Relaxed structures: amorphous Ge20Te58Se22

A learned potential made each cell by melting and quenching, and DFT then relaxed it at 0 K.

A cell of the glass, with its volume free (20 Ge, 22 Se and 58 Te atoms), relaxed in r2SCAN+rVV10:
100
Lattice="15.056 0 0 0 15.056 0 0 0 15.056" pbc="T T T"
Te 4.425 13.914 0.038
Ge 3.073 11.724 0.13
Se 9.66 6.851 0.247
Te 5.114 8.172 0.738
Ge 1.291 5.969 0.753
Te 11.98 0.076 0.893
Te 10.853 12.53 0.98
Te 8.379 2.187 1.229
Te 6.481 10.592 1.181
Te 3.577 2.39 1.47
Se 1.5 7.851 2.286
Ge 10.662 6.545 2.372
Ge 1.938 4.212 2.451
Se 12.776 7.748 2.463
Se 3.102 10.912 2.462
Se 1.295 14.206 2.523
Se 13.053 11.879 2.57
Te 14.757 2.874 2.826
Te 11.525 4.158 2.862
Te 5.429 6.732 3.043
Te 9.046 13.513 3.015
Te 9.167 9.581 3.47
Ge 12.763 9.818 3.705
Ge 2.987 12.988 3.657
Ge 4.269 1.406 3.779
Te 9.041 3.341 3.799
Ge 3.022 7.131 3.949
Se 8.931 7.073 3.895
Te 5.368 14.097 3.883
Ge 0.718 0.878 4.092
Te 5.884 3.33 4.43
Se 2.426 4.935 4.703
Te 5.765 10.621 4.782
Se 14.821 9.611 4.858
Ge 14.627 12.191 5.018
Te 11.709 1.179 5.141
Se 10.992 10.011 5.266
Te 10.451 13.726 5.31
Se 2.572 1.414 5.47
Te 14.412 6.071 5.637
Te 14.161 0.228 6.049
Te 2.216 12.448 6.125
Se 2.734 8.151 6.179
Ge 3.727 10.283 6.4
Te 11.782 6.54 6.496
Te 7.759 10.858 6.664
Te 5.582 3.277 7.186
Te 13.498 11.06 7.184
Te 5.705 14.608 7.432
Te 11.696 4.036 7.555
Te 8.242 3.232 7.749
Te 14.834 4.248 7.673
Se 2.166 5.363 8.074
Te 6.202 7.149 8.07
Ge 6.255 12.185 8.317
Te 8.605 6.005 8.478
Te 12.19 13.021 8.793
Te 10.367 9.396 8.882
Te 4.233 10.616 8.913
Se 2.248 1.794 9.231
Te 14.35 8.011 9.813
Te 6.132 0.493 9.997
Te 11.394 1.338 10.02
Ge 2.621 4.056 9.975
Te 14.599 13.76 9.959
Te 0.62 10.348 10.127
Te 14.195 1.488 10.151
Ge 5.255 6.499 10.447
Te 7.647 12.505 10.484
Se 4.93 4.132 10.592
Te 8.318 9.832 10.683
Ge 3.686 0.689 10.817
Se 3.194 7.675 10.773
Ge 12.08 8.882 10.807
Te 11.371 3.958 11.093
Se 2.461 13.815 11.553
Se 1.053 4.516 11.71
Se 10.839 7.119 11.889
Te 10.308 14.512 12.129
Te 12.289 10.916 12.413
Te 6.729 7.094 12.475
Te 7.942 4.639 12.632
Ge 2.169 6.46 12.575
Ge 1.414 10.012 12.691
Se 3.889 1.864 12.852
Te 8.474 1.283 13.092
Te 3.984 10.138 13.297
Se 0.481 7.931 13.449
Te 13.296 15.01 13.534
Ge 2.609 15.038 13.628
Te 11.231 3.412 13.842
Ge 11.713 7.151 14.11
Te 8.501 13.125 14.194
Te 0.621 11.944 14.292
Te 13.35 5.112 14.487
Se 3.44 5.775 14.48
Te 8.63 10.318 14.507
Te 0.524 1.103 14.698
Te 12.725 9.463 14.799
Te 6.551 3.726 14.938

A cell of the glass, with its volume free (20 Ge, 22 Se and 58 Te atoms), relaxed in r2SCAN+rVV10:
100
Lattice="15.0484 0 0 0 15.0484 0 0 0 15.0484" pbc="T T T"
Te 11.301 14.511 0.415
Se 7.749 1.313 0.621
Te 14.853 7.008 0.551
Te 4.899 5.851 0.7
Se 10.94 10.549 0.673
Ge 8.203 3.645 1.166
Ge 10.604 8.315 1.335
Te 7.714 12.493 1.416
Te 4.925 1.712 1.455
Te 2.06 2.605 1.538
Se 8.334 7.682 1.841
Ge 9.092 14.697 1.846
Te 3.869 12.657 1.873
Se 14.361 10.737 1.989
Te 12.704 1.209 2.06
Se 10.306 4.179 2.095
Te 1.264 13.828 2.362
Ge 14.073 8.457 2.575
Te 6.209 4.414 2.703
Te 1.853 5.075 2.918
Se 11.846 7.962 3.329
Te 14.096 4.217 3.583
Ge 0.853 11.567 3.594
Te 3.143 10.456 3.867
Te 6.936 11.855 3.994
Te 13.753 14.626 4.033
Te 11.67 12.661 4.074
Ge 8.126 7.961 4.208
Te 5.461 7.707 4.308
Te 9.515 0.04 4.413
Ge 9.726 4.018 4.406
Te 0.587 8.012 4.62
Te 7.88 2.245 4.9
Te 1.692 1.348 5.003
Te 8.998 10.316 5.013
Se 11.899 3.07 5.14
Ge 2.35 3.862 5.343
Ge 14.431 5.926 5.527
Te 8.982 6.072 5.838
Se 4.656 3.688 5.89
Se 0.228 12.028 5.862
Te 4.092 13.202 5.859
Ge 12.92 12.008 6.265
Se 12.529 6.382 6.875
Te 4.556 7.642 6.89
Te 11.934 9.733 6.973
Ge 12.162 4.074 7.339
Te 1.11 5.119 7.252
Se 11.09 0.217 7.365
Te 4.613 0.217 7.6
Se 7.402 13.633 7.607
Te 1.938 1.03 7.719
Ge 4.853 5.147 7.75
Te 3.759 11.197 7.883
Te 12.921 13.696 8.288
Se 6.956 4.388 8.525
Se 10.22 3.719 8.613
Te 14.094 9.047 8.617
Te 6.734 9.704 8.635
Ge 9.363 14.379 8.743
Se 13.775 3.085 8.783
Te 9.012 8.133 8.85
Ge 7.633 12.021 9.428
Se 3.338 4.398 9.48
Te 15.018 11.486 9.53
Se 10.014 12.225 9.551
Te 2.09 8.406 9.993
Te 3.852 12.721 10.124
Ge 11.824 2.86 10.194
Se 8.788 0.842 10.488
Ge 6.927 5.251 10.741
Ge 3.358 6.304 10.894
Te 4.688 1.371 10.977
Te 9.157 6.578 11.132
Te 13.122 6.461 11.156
Se 5.554 7.121 11.175
Te 11.227 0.652 11.417
Te 14.515 0.602 11.556
Te 6.475 12.815 11.631
Se 11.082 9.803 11.952
Te 3.268 10.054 11.957
Te 0.63 3.344 12.116
Te 14.008 11.566 12.141
Te 12.052 4.211 12.374
Te 6.581 3.243 12.506
Te 2.666 1.384 12.751
Ge 12.387 8.121 13.045
Te 2.321 5.518 13.161
Te 9.068 13.095 13.274
Te 7.543 9.042 13.449
Te 1.233 12.514 13.418
Ge 9.603 10.603 13.706
Se 14.48 8.934 13.92
Te 8.234 5.061 14.082
Te 14.807 14.777 14.18
Ge 4.199 3.673 14.276
Te 3.354 8.728 14.538
Se 11.114 6.803 14.593
Te 4.386 14.6 14.794
Te 5.464 10.467 14.866

A cell of the glass, with its volume free (20 Ge, 22 Se and 58 Te atoms), relaxed in r2SCAN+rVV10:
100
Lattice="14.9953 0 0 0 14.9953 0 0 0 14.9953" pbc="T T T"
Te 9.834 0.611 0.192
Te 5.92 11.268 0.245
Ge 1.861 7.064 0.383
Te 14.824 8.658 0.432
Te 7.034 7.198 0.688
Te 9.458 5.82 1.029
Se 5.204 1.078 1.174
Ge 7.072 2.489 1.644
Ge 4.096 3.111 1.723
Te 1.689 2.145 1.942
Se 13.784 6.713 1.974
Te 10.738 8.175 1.963
Ge 0.386 12.563 2.145
Te 7.022 13.025 2.091
Te 4.692 9.699 2.25
Te 11.657 12.554 2.155
Te 8.869 10.358 2.294
Se 8.906 1.266 2.537
Se 2.657 13.127 2.475
Se 2.628 6.43 2.561
Te 12.669 2.848 2.747
Te 13.653 14.384 2.744
Se 5.877 3.961 3.125
Ge 0.47 5.917 3.402
Ge 0.114 3.459 3.536
Te 14.493 10.71 3.769
Ge 10.552 11.235 4.139
Ge 11.189 7.006 4.385
Te 5.475 11.182 4.451
Ge 2.939 11.943 4.52
Se 1.764 9.869 4.627
Se 5.122 1.031 5.295
Se 2.787 3.961 5.348
Te 8.565 6.492 5.26
Se 8.638 14.6 5.37
Te 12.495 1.513 5.492
Se 0.25 6.797 5.602
Te 11.63 9.369 5.588
Te 4.403 7.662 5.733
Te 0.206 2.297 5.874
Te 11.461 4.013 5.873
Te 9.629 12.409 6.241
Se 2.107 13.311 6.293
Ge 2.432 6.148 6.351
Te 8.334 3.547 6.468
Ge 4.308 2.721 6.767
Ge 3.994 14.633 6.863
Te 13.727 12.542 7.452
Te 8.903 0.886 7.694
Te 7.428 9.46 7.732
Te 5.376 12.623 7.816
Te 6.021 4.221 7.93
Te 9.037 7.254 7.901
Se 3.018 1.334 8.229
Se 13.806 8.564 8.372
Te 14.275 0.143 8.494
Te 5.172 8.091 8.573
Te 11.104 4.006 8.736
Te 2.223 5.869 8.946
Te 2.451 10.167 8.952
Te 13.675 4.887 9.145
Te 7.66 13.48 9.195
Se 10.769 10.87 9.34
Ge 0.394 11.796 9.299
Ge 0.929 8.118 9.491
Ge 12.546 9.545 10.185
Te 14.868 2.694 10.37
Te 1.293 13.979 10.44
Se 11.93 14.846 10.353
Te 5.81 0.638 10.512
Te 8.266 2.008 10.81
Se 14.101 11.075 11.289
Te 7.05 11.432 11.339
Ge 9.507 10.564 11.384
Ge 12.683 1.838 11.622
Te 4.354 2.797 11.592
Te 6.253 8.456 11.555
Te 6.297 5.551 11.654
Te 9.285 7.976 11.683
Te 10.847 3.676 11.831
Se 0.53 7.834 11.797
Se 11.964 8.106 11.924
Te 9.602 14.681 11.95
Ge 2.564 6.416 12.107
Te 3.07 12.106 12.051
Ge 13.029 13.232 12.257
Te 2.453 1.292 13.023
Te 13.531 5.323 13.027
Te 10.818 11.967 13.229
Te 3.884 14.095 13.838
Te 13.491 0.942 13.979
Te 1.115 4.878 14.016
Te 3.835 8.107 14.018
Ge 6.312 5.19 14.228
Te 1.83 10.679 14.291
Te 7.615 14.135 14.423
Se 7.901 3.424 14.57
Se 4.099 4.46 14.745
Se 0.037 12.517 14.759
Te 12.54 3.452 14.905

A cell of the glass, with its volume free (20 Ge, 22 Se and 58 Te atoms), relaxed in r2SCAN+rVV10:
100
Lattice="15.1092 0 0 0 15.1092 0 0 0 15.1092" pbc="T T T"
Ge 14.404 0.498 0.27
Te 13.594 2.999 0.28
Te 10.167 4.813 0.45
Se 14.617 10.04 0.474
Te 4.587 11.684 0.629
Se 8.746 8.213 0.718
Te 12.901 13.553 0.779
Ge 8.744 10.484 1.513
Te 8.728 14.255 1.589
Se 1.232 0.171 1.658
Te 3.313 8.591 1.708
Se 12.25 7.338 1.982
Se 10.974 11.034 2.235
Ge 8.65 4.774 2.551
Te 4.662 0.664 2.673
Te 6.622 6.429 2.734
Ge 12.955 3.375 2.782
Te 3.271 3.784 2.87
Te 7.462 2.447 2.951
Te 6.273 12.889 2.972
Te 0.254 13.234 2.969
Ge 2.902 6.522 3.223
Te 11.101 1.649 3.399
Se 0.549 6.634 3.355
Se 7.253 10.504 3.353
Ge 11.744 9.163 3.452
Ge 12.132 5.607 3.615
Ge 5.743 4.198 3.768
Se 14.881 2.806 4.072
Te 2.657 12.445 4.221
Se 13.863 9.963 4.265
Se 9.933 5.418 4.464
Te 12.805 14.005 4.887
Ge 3.836 14.686 4.866
Ge 0.072 4.975 5.011
Te 4.261 7.497 5.284
Te 10.27 8.48 5.524
Ge 3.111 3.305 5.552
Te 1.834 8.775 5.939
Te 13.105 6.117 5.969
Ge 11.031 1.593 6.062
Se 5.385 3.672 6.095
Te 2.147 0.997 6.234
Te 6.02 14.044 6.176
Se 10.499 14.401 6.167
Ge 13.146 10.726 6.403
Se 10.775 10.798 6.536
Se 1.698 4.837 6.71
Se 14.033 12.878 6.812
Te 6.139 9.845 6.895
Te 13.298 1.99 7.305
Te 9.028 2.749 7.342
Te 2.735 10.918 7.322
Te 7.501 7.411 7.368
Se 14.2 9.268 7.983
Te 10.363 4.718 8.708
Te 5.013 14.508 8.772
Te 8.652 12.381 9.126
Te 3.644 6.976 9.339
Te 5.198 2.098 9.377
Ge 12.285 3.045 9.409
Te 6.236 10.856 9.456
Te 2.481 2.535 9.629
Te 14.985 6.101 9.838
Te 6.349 6.958 9.841
Te 3.075 9.637 9.862
Se 11.375 8.237 10.002
Ge 13.049 9.902 9.953
Te 8.28 15.073 10.003
Te 12.345 12.315 10.374
Te 2.2 13.21 10.788
Te 14.368 3.627 10.885
Te 11.326 1.28 11.123
Te 9.847 11.371 11.615
Se 14.729 9.534 11.711
Te 9.644 3.37 11.828
Te 4.944 13.523 11.916
Te 2.462 3.969 11.986
Se 8.959 6.871 12.246
Ge 14.557 7.167 12.177
Ge 11.056 7.992 12.337
Te 7.661 14.743 12.585
Te 14.977 0.428 12.833
Te 7.129 10.574 12.829
Te 6.128 4.527 13.028
Se 12.569 6.397 13.222
Te 1.11 12.886 13.283
Te 5.287 7.098 13.513
Te 3.008 10.452 13.465
Se 11.166 9.95 13.643
Ge 13.622 11.19 13.554
Ge 7.631 8.234 13.702
Te 2.568 2.051 13.952
Te 1.247 6.559 13.95
Te 8.904 2.542 14.428
Te 4.325 14.144 14.533
Te 10.77 0.277 14.97
Ge 1.493 8.952 14.978
Se 8.301 12.235 15.045
Te 5.079 3.047 15.071

A cell of the glass, with its volume free (20 Ge, 22 Se and 58 Te atoms), relaxed in r2SCAN+rVV10:
100
Lattice="15.0259 0 0 0 15.0259 0 0 0 15.0259" pbc="T T T"
Te 5.439 2.12 0.025
Te 12.845 13.14 0.507
Te 6.567 12.856 0.732
Te 11.457 2.034 1.115
Te 9.03 14.946 1.232
Te 2.395 5.673 1.415
Te 6.482 8.349 1.402
Te 12.616 10.685 1.811
Te 13.612 3.624 1.907
Te 0.569 11.91 2.02
Te 10.428 7.261 2.28
Te 2.963 13.347 2.563
Te 8 4.376 2.68
Se 9.034 11.045 2.921
Ge 8.429 8.768 3.073
Te 4.998 10.063 3.13
Te 5.066 1.231 3.336
Te 14.091 7.755 3.268
Te 1.832 7.871 3.306
Ge 6.862 12.159 3.406
Te 14.008 0.819 3.516
Te 1.79 1.29 3.489
Te 5.546 3.955 3.789
Te 10.618 14.377 4.223
Te 12.38 11.783 4.397
Te 1.938 3.899 4.507
Se 8.583 0.934 4.602
Se 11.551 3.432 4.619
Ge 9.179 3.236 4.695
Te 14.722 13.283 4.66
Se 7.844 8.088 5.293
Te 2.007 10.278 5.284
Ge 5.756 9.171 5.54
Te 5.417 14.737 5.697
Se 11.049 7.243 5.758
Ge 13.445 7.526 5.769
Ge 11.721 5.032 6.36
Se 4.465 7.435 6.566
Se 14.028 5.408 6.719
Te 8.293 12.127 6.679
Te 8.359 4.5 6.881
Se 13.964 9.49 7.025
Te 11.136 13.964 7.105
Te 2.314 3.895 7.232
Ge 2.589 8.763 7.254
Te 5.737 11.205 7.263
Te 3.386 0.023 7.576
Te 5.025 3.944 7.731
Te 13.076 0.875 7.764
Se 0.292 12.563 7.991
Se 10.507 4.158 8.191
Se 1.34 7.059 8.401
Se 11.208 10.226 8.557
Se 7.204 0.623 8.74
Ge 5.014 1.588 8.925
Ge 9.005 11.005 8.916
Ge 14.5 8.376 9.061
Se 3.371 10.14 9.083
Te 7.343 9.057 9.23
Ge 14.437 14.354 9.337
Te 0.035 3.175 9.474
Ge 1.393 11.323 9.706
Se 12.774 6.98 9.877
Ge 10.785 13.794 9.853
Te 1.334 0.803 10.31
Te 5.088 6.104 10.275
Ge 11.138 8.682 10.368
Se 10.477 1.102 10.499
Se 9.102 7.493 10.483
Te 4.895 13.087 10.504
Ge 8.154 1.275 10.824
Se 8.925 12.522 10.768
Se 14.922 9.884 10.858
Se 8.068 3.63 11.229
Te 4.331 1.905 11.421
Te 13.056 13.438 11.422
Se 13.324 3.141 11.455
Te 2.309 13.009 11.488
Ge 5.747 4.057 11.755
Te 1.646 5.495 12.082
Te 5.748 7.525 12.623
Te 11.696 9.893 12.665
Te 5.733 11.631 12.692
Se 7.501 14.961 12.662
Ge 12.38 0.812 12.895
Ge 14.517 4.477 13.066
Te 3.494 8.949 13.637
Te 9.28 9.808 13.898
Te 9.868 3.214 14.022
Te 12.766 6.093 13.996
Te 14.891 0.372 14.15
Te 10.463 13.666 14.142
Te 5.601 4.886 14.228
Ge 1.841 6.974 14.245
Ge 7.892 1.502 14.446
Te 1.201 10.917 14.41
Te 14.619 8.294 14.597
Te 9.189 7.202 14.801
Te 3.893 12.663 14.93
Te 0.561 2.879 15.02

A cell of the glass, with its volume free (20 Ge, 22 Se and 58 Te atoms), relaxed in r2SCAN+rVV10:
100
Lattice="14.9904 0 0 0 14.9904 0 0 0 14.9904" pbc="T T T"
Te 10.49 9.103 0.18
Se 3.97 10.587 0.376
Te 12.719 10.827 0.815
Te 8.737 11.75 1.07
Te 9.272 2.97 1.166
Te 3.226 14.358 1.454
Te 2.909 7.021 1.799
Te 8.528 14.44 1.818
Te 9.819 5.618 2.085
Te 1.463 3.773 2.403
Te 5.712 4.738 2.606
Te 13.529 6.665 2.608
Ge 3.298 10.557 2.658
Te 12.086 14.566 2.724
Te 14.931 14.622 2.666
Ge 7.418 2.649 2.948
Se 6.385 0.525 2.964
Te 7.502 8.677 3.018
Te 10.248 8.593 3.233
Te 0.751 10.334 3.168
Te 11.658 11.867 3.199
Ge 0.835 7.708 3.26
Te 4.184 12.8 3.623
Te 4.246 8.431 3.822
Ge 0.232 1.977 3.862
Ge 3.488 4.009 4.031
Te 12.774 2.733 4.319
Ge 9.26 5.246 4.622
Ge 13.18 5.269 4.798
Te 7.35 11.074 4.818
Se 4.006 1.861 4.945
Te 8.707 2.778 5.183
Te 7.076 6.525 5.392
Ge 1.499 6.933 5.543
Ge 1.783 1.529 5.799
Se 3.435 5.544 5.875
Te 9.939 14.103 5.899
Te 11.115 5.903 6.261
Te 13.28 11.751 6.283
Se 1.819 14.204 6.288
Te 9.38 9.936 6.371
Se 14.762 5.601 6.544
Te 13.011 9.035 6.452
Se 1.605 8.831 7.037
Te 7.661 13.096 7.052
Se 13.438 0.358 7.158
Te 4.19 9.29 7.27
Te 6.624 4.423 7.452
Se 1.568 2.819 7.803
Te 4.306 12.007 7.919
Ge 11.282 14.749 8.05
Te 7.764 8.458 8.072
Ge 0.296 14.141 8.137
Te 5.092 0.394 8.287
Te 14.888 11.645 8.562
Se 10.066 1.678 8.732
Te 11.925 8.589 9.012
Ge 2.833 1.428 9.253
Te 3.06 6.486 9.432
Se 11.21 12.856 9.508
Te 5.766 5.873 9.639
Te 12 4.95 9.913
Te 7.866 10.415 10.1
Se 1.423 14.726 10.141
Te 14.514 8.227 10.215
Te 9.292 5.314 10.316
Ge 11.429 2.469 10.539
Se 8.107 13.96 10.498
Ge 4.197 11.661 10.555
Ge 5.987 0.045 10.724
Se 14.854 3.958 10.786
Se 13.225 0.938 10.92
Ge 2.137 4.65 11.05
Se 3.523 2.729 11.153
Se 1.953 11.157 11.227
Te 5.558 9.572 11.328
Ge 12.089 13.907 11.443
Te 6.667 2.275 11.886
Se 4.468 13.632 11.926
Se 14.024 12.676 12.095
Te 2.052 8.731 12.161
Te 11.047 9.453 12.255
Ge 13.354 8.31 12.553
Ge 8.456 13.83 12.837
Te 10.49 2.323 12.901
Te 9.077 4.788 13.025
Ge 14.624 4.76 13.045
Se 1.879 5.58 13.283
Te 7.974 7.691 13.425
Se 10.764 13.606 13.41
Se 12.817 6.166 13.57
Te 1.066 1.027 13.818
Te 7.256 11.713 13.767
Te 7.259 0.772 14.166
Te 5.462 6.931 14.228
Te 0.203 9.283 14.218
Te 14.279 13.933 14.349
Te 14.216 2.842 14.768
Te 5.43 4.244 14.805
Te 2.068 12.293 14.942
